Relaxed structures from a DFT study of Ag substituting for Si at the (011) twin boundary in C54 TiSi2

They can include metastable forms and reference structures, such as a clean host or a free molecule. Learned potentials proposed many of the starting structures, and made any amorphous part.

A bicrystal and its third vector (AgSi127Ti64), relaxed in r2SCAN:
192
Lattice="9.5577 5.9227 0.0018 -9.5577 5.9227 -0.0063 0.0102 -0.0091 23.9373" pbc="T T T"
Ti -0.639 1.709 -0.001
Ti -4.142 4.669 -0.002
Ti 0.638 4.669 0.001
Ti 5.416 4.67 0.006
Ti -5.417 7.632 -0.006
Ti -0.639 7.632 0
Ti 4.139 7.631 -0.001
Ti 0.637 10.593 0.001
Si -3.003 2.645 1.151
Si 1.78 2.646 1.155
Si -6.558 5.608 1.153
Si -1.779 5.609 1.152
Si 3.001 5.607 1.154
Si 7.778 5.606 1.159
Si -3.002 8.571 1.154
Si 1.778 8.568 1.154
Si 0.605 0.645 1.992
Si -5.386 3.606 1.989
Si -0.605 3.609 1.991
Si 4.175 3.608 1.995
Si -4.176 6.57 1.993
Si 0.603 6.57 1.995
Si 5.381 6.569 1.993
Si -0.605 9.531 1.994
Ti -1.778 1.569 3.019
Ti -3.003 4.531 3.019
Ti 1.779 4.534 3.028
Ti 6.558 4.533 3.034
Ti -6.557 7.494 3.022
Ti -1.78 7.494 3.026
Ti 2.998 7.493 3.029
Ti 1.775 10.453 3.026
Si 0.593 2.503 3.975
Si -5.37 5.463 3.972
Si -0.592 5.465 3.975
Si 4.19 5.465 3.981
Si -4.189 8.428 3.982
Si 0.582 8.427 3.985
Si 5.367 8.429 3.976
Si -0.588 11.39 3.983
Si -1.789 3.514 5.008
Si 2.992 3.514 5.026
Si -7.773 6.474 5.017
Si -2.994 6.471 5.016
Si 1.784 6.479 5.028
Si 6.567 6.482 5.013
Si -1.785 9.437 5.025
Si 2.985 9.44 5.023
Ti -0.589 1.483 5.967
Ti -4.187 4.434 5.967
Ti 0.599 4.43 5.972
Ti 5.377 4.445 5.992
Ti -5.378 7.392 5.968
Ti -0.602 7.393 5.987
Ti 4.176 7.408 5.971
Ti 0.591 10.357 5.99
Si -2.99 2.406 6.918
Si 1.794 2.394 6.937
Si -1.788 5.331 6.905
Si -6.567 5.353 6.934
Si 2.989 5.359 6.931
Si 7.78 5.384 6.926
Si -2.996 8.316 6.92
Si 1.785 8.317 6.937
Si 0.594 0.451 7.975
Si -5.363 3.408 7.977
Si -0.576 3.407 7.968
Si 4.187 3.406 7.98
Si -4.194 6.365 7.974
Si 0.601 6.36 7.975
Si 5.359 6.403 7.961
Si -0.621 9.344 8.035
Ti 6.519 4.39 8.849
Ti -1.781 1.402 8.915
Ti -2.991 4.34 8.927
Ti 1.788 4.33 8.931
Ti -1.778 7.227 8.854
Ti -6.548 7.301 8.933
Ti 2.994 7.306 8.936
Ti 1.783 10.253 8.933
Si -0.574 11.238 9.917
Si 0.612 2.302 9.975
Si -5.372 5.257 9.97
Si -0.586 5.254 9.972
Si 4.181 5.265 9.954
Si -4.124 8.234 9.977
Si 0.57 8.197 9.983
Si 5.394 8.216 9.977
Si -1.769 3.263 10.814
Si 3.018 3.269 10.814
Si -7.77 6.216 10.805
Si -2.966 6.229 10.817
Si 1.796 6.211 10.817
Si 6.601 6.185 10.798
Si 3.006 9.183 10.816
Ag -1.808 9.187 10.873
Ti -0.625 1.233 11.97
Ti -4.131 4.195 11.97
Ti 0.645 4.197 11.976
Ti 5.373 4.23 11.999
Ti 4.155 7.146 11.973
Ti -5.404 7.154 11.959
Ti 0.652 10.119 11.984
Ti -0.591 7.052 12.05
Si -1.774 3.248 13.126
Si 3.009 3.258 13.129
Si -7.762 6.224 13.12
Si -2.99 6.226 13.134
Si 1.812 6.2 13.137
Si 6.583 6.217 13.12
Si 3.018 9.179 13.127
Si -1.665 9.143 13.243
Si 0.613 2.292 13.974
Si -0.581 5.22 14.003
Si -5.366 5.254 13.969
Si 4.185 5.258 13.991
Si -4.149 8.22 13.965
Si 0.636 8.194 13.997
Si 5.402 8.21 13.969
Si -0.582 11.2 13.979
Ti -1.767 1.368 15.011
Ti -2.982 4.326 15.007
Ti 1.799 4.315 15.021
Ti 6.574 4.331 15.015
Ti -6.543 7.289 15.002
Ti -1.756 7.256 15.039
Ti 3.019 7.294 15.014
Ti 1.802 10.25 15.01
Si 0.607 0.429 15.963
Si -5.345 3.396 15.962
Si -0.572 3.385 15.971
Si 4.209 3.385 15.966
Si 0.619 6.343 15.974
Si -4.176 6.353 15.963
Si 5.387 6.364 15.962
Si -0.569 9.304 15.967
Si -2.973 2.381 17.009
Si 1.807 2.377 17.011
Si -6.547 5.34 17.004
Si -1.768 5.334 17.012
Si 3.012 5.342 17.009
Si 7.791 5.341 17.01
Si -2.976 8.302 17.006
Si 1.81 8.305 17.012
Ti -0.577 1.454 17.962
Ti -4.164 4.42 17.962
Ti 0.617 4.416 17.966
Ti 5.394 4.421 17.965
Ti -5.356 7.38 17.957
Ti -0.577 7.38 17.962
Ti 4.202 7.383 17.962
Ti 0.615 10.343 17.962
Si -1.767 3.496 18.918
Si 3.01 3.496 18.917
Si -7.752 6.459 18.91
Si -2.974 6.459 18.918
Si 1.808 6.458 18.918
Si 6.585 6.46 18.917
Si -1.767 9.423 18.916
Si 3.011 9.423 18.917
Si 0.609 2.485 19.96
Si -5.349 5.448 19.959
Si -0.571 5.448 19.958
Si 4.21 5.449 19.958
Si -4.169 8.411 19.957
Si 0.609 8.41 19.957
Si 5.387 8.409 19.959
Si -0.57 11.371 19.958
Ti -1.759 1.553 20.91
Ti -2.982 4.514 20.91
Ti 1.797 4.515 20.911
Ti 6.576 4.514 20.917
Ti -6.538 7.476 20.904
Ti -1.759 7.477 20.91
Ti 3.02 7.476 20.912
Ti 1.798 10.438 20.912
Si 0.624 0.628 21.946
Si -5.364 3.59 21.943
Si -0.585 3.589 21.944
Si 4.195 3.589 21.944
Si -4.155 6.552 21.945
Si 0.624 6.551 21.946
Si 5.403 6.55 21.945
Si -0.585 9.512 21.945
Si -2.981 2.628 22.781
Si 1.799 2.628 22.784
Si -6.537 5.59 22.782
Si -1.76 5.591 22.781
Si 3.021 5.588 22.784
Si 7.798 5.589 22.79
Si -2.98 8.552 22.784
Si 1.797 8.551 22.784
